Relaxed structures: R3c LiNbO3(11-20) on P21/c ZrO2(110)

1 cell of LiNbO3(11-20) on 1 of ZrO2(110), with [1-10-1] along [001]; the film is strained by −1.5% and −3.6% in the plane and +1.8% along its normal. The learned potential PET-MAD placed the film on the substrate, for up to three pairs of terminations. DFT then relaxed up to 6 Å on each side of the interface, with the rest of the substrate held and the rest of the film rigid, and the same atoms of each slab alone.

The strained slab of R3c LiNbO3(11-20) alone (16 Li, 16 Nb and 48 O atoms), relaxed in r2SCAN+rVV10:
80
Lattice="5.3182 0 0 -0.8306 7.2795 0 0 0 34.56" pbc="T T F"
O -0.006 6.694 6.827
O 0.267 3.332 7.222
O 3.802 1.08 7.407
Nb 3.936 6.694 7.901
O 3.372 4.803 7.997
Nb 4.139 2.89 8.108
Li 1.973 0.777 8.159
Li 1.492 4.378 8.193
O 2.174 2.595 9.055
O -0.326 7.232 9.325
O 2.374 7.042 9.668
O 4.801 2.586 9.818
O 0.836 4.777 10.043
Li 4.596 0.744 10.722
Nb 1.418 2.889 10.728
Nb 1.012 6.527 10.777
Li 4.313 4.402 10.912
O 1.352 1.155 11.452
O 4.422 6.159 11.699
O 2.83 3.541 11.758
O 0.157 3.515 12.348
O 1.763 6.175 12.466
O 3.98 1.141 12.677
Li 1.965 0.788 13.356
Nb 4.056 2.877 13.388
Li 1.549 4.431 13.386
Nb 3.64 6.516 13.352
O 3.564 4.781 14.066
O 2.181 2.54 14.277
O -0.256 7.157 14.379
O 2.404 7.16 14.965
O 4.84 2.543 15.066
O 0.906 4.781 15.278
Li 4.624 0.791 15.987
Nb 1.397 2.876 15.953
Li 4.209 4.428 15.957
Nb 0.982 6.517 15.989
O 1.32 1.141 16.666
O 4.425 6.18 16.878
O 2.818 3.518 16.98
O 0.16 3.52 17.566
O 1.765 6.183 17.667
O 3.98 1.141 17.879
Li 1.965 0.788 18.558
Nb 4.056 2.877 18.59
Li 1.549 4.431 18.588
Nb 3.64 6.516 18.554
O 3.564 4.781 19.268
O 2.181 2.54 19.479
O -0.256 7.157 19.581
O 2.404 7.16 20.167
O 4.84 2.543 20.268
O 0.906 4.781 20.48
Li 4.624 0.791 21.189
Nb 1.397 2.876 21.155
Li 4.209 4.428 21.159
Nb 0.982 6.517 21.191
O 1.32 1.141 21.869
O 4.42 6.176 22.079
O 2.811 3.525 22.196
O 0.164 3.549 22.779
O 1.755 6.174 22.856
O 4.003 1.154 23.089
Li 1.661 4.399 23.624
Li 1.946 0.732 23.823
Nb 4.074 2.89 23.801
Nb 3.668 6.525 23.758
O 3.493 4.781 24.498
O 2.141 2.592 24.719
O -0.301 7.072 24.869
O 2.338 7.233 25.237
O 4.829 2.602 25.475
Li 4.653 0.804 26.298
Li 4.154 4.362 26.328
Nb 1.479 2.886 26.429
O 0.703 4.8 26.53
Nb 1.267 6.691 26.649
O 1.128 1.085 27.141
O 2.922 3.335 27.321
O 2.602 6.676 27.767

The interface (16 Li, 16 Nb, 88 O and 20 Zr atoms), relaxed in r2SCAN+rVV10:
140
Lattice="5.3182 0 0 -0.8306 7.2795 0 0 0 51.2" pbc="T T F"
O 2.781 4.173 6.552
O 0.261 4.269 6.607
O 3.083 7.166 6.682
O 1.305 0.494 6.888
Zr 1.434 2.585 6.925
Zr 1.538 5.926 7.052
O -0.242 2.266 8.047
Zr 4.104 4.085 8.179
Zr 4.939 0.221 8.333
O 2.435 2.708 8.576
O 0.057 5.817 8.643
O 2.694 5.721 8.758
O 3.739 0.65 10.106
O 1.086 0.74 10.187
O 4.097 3.644 10.277
Zr 1.443 6.253 10.418
Zr 2.371 2.401 10.621
O 1.437 4.216 10.861
O -0.305 5.966 11.59
Zr 4.959 0.512 11.899
Zr -0.304 3.964 12.091
O 2.354 6.591 12.198
O 0.927 2.185 12.306
O 3.587 2.24 12.359
O 3.727 4.419 13.752
O 1.068 4.474 13.806
O 4.96 0.068 13.914
Zr 2.3 2.695 14.02
Zr 2.355 6.147 14.213
O 2.301 0.693 14.522
O 0.525 2.43 15.228
Zr -0.359 4.255 15.537
Zr 0.526 0.428 15.73
O 3.184 3.055 15.836
O 0.927 5.928 15.944
O 3.587 5.983 15.998
O 1.899 0.938 17.444
O 4.558 0.883 17.391
O -0.358 3.811 17.552
Zr 2.3 6.438 17.659
Zr 3.185 2.611 17.851
O 2.301 4.436 18.16
O 0.522 6.162 18.858
Zr 0.466 0.721 19.159
Zr 0.509 4.17 19.363
O 3.196 6.783 19.48
O 1.775 2.422 19.589
O 4.404 2.416 19.612
O 4.537 4.514 21.018
O 0.496 0.323 21.136
O 1.898 4.759 21.166
Zr 3.104 2.877 21.281
Zr 3.263 6.386 21.526
O 3.171 0.937 21.836
O 1.257 2.585 22.344
Zr 0.562 4.513 22.808
Zr 1.327 0.62 23.005
O -0.671 6.115 23.028
O 3.907 3.398 23.325
O 1.874 6.297 23.411
O 5.05 0.814 24.503
O 1.241 3.886 24.63
O 2.466 1.443 24.813
Nb 3.086 3.379 25.051
O 3.571 5.276 25.226
Nb 2.866 7.037 25.224
Li 0.596 2.088 25.511
Li 0.206 4.891 25.845
O 4.452 3.121 26.329
O 1.04 6.548 26.294
O 3.494 7.104 27.025
O 1.892 3.928 27.084
O 0.867 1.563 27.351
Nb 0.106 6.985 27.855
Li 3.111 5.085 27.99
Nb 0.5 3.268 28.097
Li 3.642 1.128 28.224
O -0.262 5.114 28.28
O 3.974 2.79 29.032
O 2.297 0.087 29.086
O 4.976 0.185 29.62
O 1.25 2.935 29.79
O 2.67 5.107 29.98
Li 1.069 1.118 30.689
Nb 3.16 3.203 30.656
Li 0.654 4.755 30.66
Nb 2.745 6.843 30.691
O 3.084 1.467 31.369
O 0.87 6.507 31.581
O 4.582 3.844 31.683
O 1.924 3.847 32.268
O 3.529 6.51 32.369
O 0.426 1.468 32.581
Li 3.729 1.115 33.261
Nb 0.502 3.204 33.292
Li 3.313 4.757 33.29
Nb 0.086 6.843 33.257
O 0.009 5.107 33.97
O 3.944 2.867 34.182
O 2.338 0.204 34.284
O 4.998 0.207 34.869
O 1.285 2.87 34.97
O 2.67 5.107 35.182
Li 1.069 1.118 35.891
Nb 3.16 3.203 35.858
Li 0.654 4.755 35.862
Nb 2.745 6.843 35.893
O 3.084 1.467 36.571
O 0.87 6.507 36.783
O 4.582 3.844 36.885
O 1.924 3.847 37.47
O 3.529 6.51 37.572
O 0.426 1.468 37.783
Li 3.729 1.115 38.463
Nb 0.502 3.204 38.494
Li 3.313 4.757 38.492
Nb 0.086 6.843 38.459
O 0.009 5.107 39.172
O 3.949 2.884 39.389
O 2.349 0.172 39.496
O 5.053 0.219 40.111
O 1.312 2.803 40.154
O 2.682 5.142 40.397
Li 1.244 1.015 40.926
Li 0.735 4.866 40.989
Nb 3.053 3.196 41.069
Nb 2.885 6.832 41.205
O 3.205 1.464 41.805
O 4.686 3.9 41.916
O 0.948 6.615 42.002
O 1.931 3.76 42.577
O 3.644 6.411 42.859
O 0.318 1.496 43.614
Nb 0.121 3.432 43.572
Nb 0.315 6.932 43.717
Li 3.614 1.481 43.867
Li 2.766 4.879 43.89
O 0.557 5.137 44.445
O 3.867 3.344 44.454
O 2.493 0.286 44.651

The strained slab of R3c LiNbO3(11-20) alone (16 Li, 16 Nb and 48 O atoms), relaxed in r2SCAN+rVV10:
80
Lattice="5.3182 0 0 -0.8306 7.2795 0 0 0 33.6" pbc="T T F"
O 5.157 0.273 6.718
O 1.192 3.349 6.92
O 3.215 5.128 6.926
Li 0.939 1.488 7.494
Li 0.081 4.878 7.455
Nb 2.972 6.923 7.641
O 2.97 1.486 7.728
Nb 2.771 3.425 7.789
O 0.991 6.399 8.511
O 4.573 3.752 8.795
O 3.605 6.602 9.36
O 2.02 3.882 9.452
O 0.542 1.456 9.563
Nb 0.222 6.826 10.156
Nb 0.389 3.192 10.299
Li 3.895 1.002 10.444
Li 3.376 4.863 10.374
O 0.016 5.135 10.969
O 3.97 2.786 11.223
O 2.389 0.209 11.261
O 5.003 0.161 11.874
O 1.279 2.88 11.99
O 2.661 5.101 12.201
Li 1.061 1.112 12.91
Nb 3.152 3.197 12.877
Li 0.645 4.749 12.881
Nb 2.736 6.838 12.912
O 3.075 1.462 13.59
O 0.861 6.501 13.802
O 4.573 3.838 13.904
O 1.915 3.841 14.489
O 3.52 6.504 14.591
O 0.417 1.462 14.802
Li 3.72 1.109 15.482
Nb 0.493 3.198 15.513
Li 3.304 4.752 15.511
Nb 0.077 6.837 15.478
O 0 5.101 16.191
O 3.935 2.861 16.403
O 2.329 0.199 16.505
O 4.99 0.201 17.09
O 1.276 2.864 17.192
O 2.661 5.101 17.403
Li 1.061 1.112 18.112
Nb 3.152 3.197 18.079
Li 0.645 4.749 18.083
Nb 2.736 6.838 18.114
O 3.075 1.462 18.792
O 0.861 6.501 19.004
O 4.573 3.838 19.106
O 1.915 3.841 19.691
O 3.52 6.504 19.793
O 0.417 1.462 20.004
Li 3.72 1.109 20.684
Nb 0.493 3.198 20.715
Li 3.304 4.752 20.713
Nb 0.077 6.837 20.68
O 0 5.101 21.393
O 3.94 2.878 21.61
O 2.34 0.167 21.718
O 5.044 0.213 22.332
O 1.303 2.797 22.375
O 2.673 5.136 22.618
Li 1.235 1.009 23.147
Li 0.726 4.86 23.21
Nb 3.044 3.19 23.29
Nb 2.876 6.827 23.426
O 3.197 1.458 24.026
O 4.677 3.894 24.137
O 0.94 6.609 24.223
O 1.922 3.754 24.798
O 3.635 6.405 25.08
O 0.309 1.49 25.835
Nb 0.112 3.426 25.793
Nb 0.306 6.926 25.938
Li 3.605 1.475 26.088
Li 2.757 4.873 26.111
O 3.859 3.338 26.675
O 0.548 5.131 26.666
O 2.484 0.281 26.872
